Relaxed surfaces of BiTe2Al (P-3m1)

Miller indices refer to the conventional cell with roughly a = 4.2 Å, c = 17.1 Å. A slab's termination, or an adsorbate's site, needn't be the most stable one. Unless it was free, the lattice is the bulk crystal's, which may come from another functional.

A (01-13) slab (16 Al, 16 Bi and 32 Te atoms), relaxed in r2SCAN+rVV10 with the first 24 atoms held:
64
Lattice="8.2728 0 0 -2.0682 20.6282 0 0 0 26.9101" pbc="T T F"
Bi 0 0.351 11.452
Bi 4.136 0.351 11.452
Al 0 8.714 11.944
Al 4.136 8.714 11.944
Al 2.068 15.647 11.909
Al 6.205 15.647 11.909
Bi 0 3.381 12.401
Bi 4.136 3.381 12.401
Te 0 6.531 13.276
Te 4.136 6.531 13.276
Te 0 11.001 13.345
Te 4.136 11.001 13.345
Te 0 15.226 13.565
Te 4.136 15.226 13.565
Te 0 19.696 13.634
Te 4.136 19.696 13.634
Bi 2.068 2.218 14.51
Bi 6.205 2.218 14.51
Al 2.068 10.58 15.001
Al 6.205 10.58 15.001
Al 0 17.513 14.967
Al 4.136 17.513 14.967
Bi 2.068 5.247 15.458
Bi 6.205 5.247 15.458
Te -0.149 16.656 6.88
Te 3.988 16.656 6.88
Te -0.032 6.362 7.648
Te 4.104 6.362 7.648
Bi -1.861 18.847 8.154
Bi 2.276 18.847 8.154
Bi 2.009 0.576 9.089
Bi 6.146 0.576 9.089
Al 0.348 15.616 9.138
Al 4.484 15.616 9.138
Al 2.037 6.545 9.181
Al 6.174 6.545 9.181
Te 2.405 13.993 9.88
Te 6.541 13.993 9.88
Te 2.051 4.109 10.263
Te 6.188 4.109 10.263
Te 2.066 8.994 10.304
Te 6.202 8.994 10.304
Te 1.057 17.711 10.69
Te 5.193 17.711 10.69
Te 3.08 8.516 16.221
Te 7.216 8.516 16.221
Te 0.017 1.49 16.647
Te 4.153 1.49 16.647
Te 2.071 17.232 16.606
Te 6.207 17.232 16.606
Te 1.732 12.234 17.03
Te 5.868 12.234 17.03
Al 2.099 19.681 17.729
Al 6.235 19.681 17.729
Bi 0.059 5.023 17.821
Bi 4.195 5.023 17.821
Al -0.348 10.611 17.772
Al 3.789 10.611 17.772
Bi 1.861 7.38 18.756
Bi 5.997 7.38 18.756
Te 0.032 19.865 19.262
Te 4.168 19.865 19.262
Te 0.149 9.571 20.03
Te 4.285 9.571 20.03

A (10-14) slab (8 Al, 8 Bi and 16 Te atoms), relaxed in r2SCAN+rVV10 with the first 10 atoms held:
32
Lattice="4.1364 0 0 0 22.7012 0 0 0 25.1796" pbc="T T F"
Te 0 9.69 10.45
Te 2.068 13.375 11.91
Te 0 3.967 11.951
Al 2.068 2.265 12.106
Bi 0 15.86 12.393
Bi 2.068 18.237 12.787
Al 0 9.13 13.074
Te 2.068 7.429 13.229
Te 0 20.722 13.27
Te 2.068 1.706 14.729
Te 0 2.626 7.592
Bi 2.068 0.496 8.004
Te 2.068 12.539 8.081
Te 2.068 6.083 8.851
Te 0 16.11 8.867
Bi 0 20.613 9.157
Al 0 4.638 9.365
Al 0 13.653 9.631
Bi 2.068 18.39 9.665
Al 2.068 11.313 10.342
Te 2.068 0.015 10.833
Te 0 11.381 14.347
Al 0 0.083 14.838
Bi 0 15.707 15.514
Al 2.068 20.444 15.549
Al 2.068 6.758 15.814
Bi 2.068 13.484 16.022
Te 0 5.313 16.329
Te 2.068 17.987 16.313
Te 0 21.558 17.099
Bi 0 10.9 17.176
Te 2.068 8.77 17.588

A (10-13) slab (8 Al, 8 Bi and 16 Te atoms), relaxed in r2SCAN+rVV10 with the first 12 atoms held:
32
Lattice="4.1364 0 0 2.0682 20.6282 0 0 0 26.6561" pbc="T T F"
Te 2.068 10.365 11.62
Bi 4.136 12.893 11.764
Bi 2.068 15.3 11.834
Te 4.136 17.828 11.978
Te 4.136 1.048 12.928
Al 4.136 6.316 13.345
Al 4.136 20.011 13.311
Te 2.068 4.651 13.728
Te 4.136 8.499 14.678
Bi 2.068 11.026 14.822
Bi 4.136 13.434 14.892
Te 2.068 15.962 15.036
Te 2.068 9.13 7.989
Te 4.136 12.803 8.071
Te 2.068 20.147 8.52
Bi 2.068 15.072 8.779
Bi 4.136 17.961 9.104
Al 4.136 10.485 9.321
Te 2.068 2.952 9.704
Al 4.136 1.518 10.287
Al 2.068 8.077 10.361
Te 4.136 6.448 10.703
Te 4.136 19.878 15.953
Al 2.068 18.25 16.295
Al 2.068 4.18 16.369
Te 4.136 2.747 16.952
Al 4.136 15.841 17.335
Bi 4.136 8.366 17.552
Bi 2.068 11.255 17.877
Te 2.068 6.18 18.136
Te 4.136 13.523 18.585
Te 2.068 17.197 18.667

A (0001) slab (2 Al, 2 Bi and 4 Te atoms), relaxed in r2SCAN+rVV10 with the first 2 atoms held:
8
Lattice="4.1364 0 0 -2.0682 3.5822 0 0 0 28.5759" pbc="T T F"
Bi 2.068 1.194 13.242
Bi 0 2.388 15.334
Te 0 2.388 7.23
Al 0 0 8.451
Te 0 0 11.006
Te 0 0 17.57
Al 0 0 20.125
Te 2.068 1.194 21.346
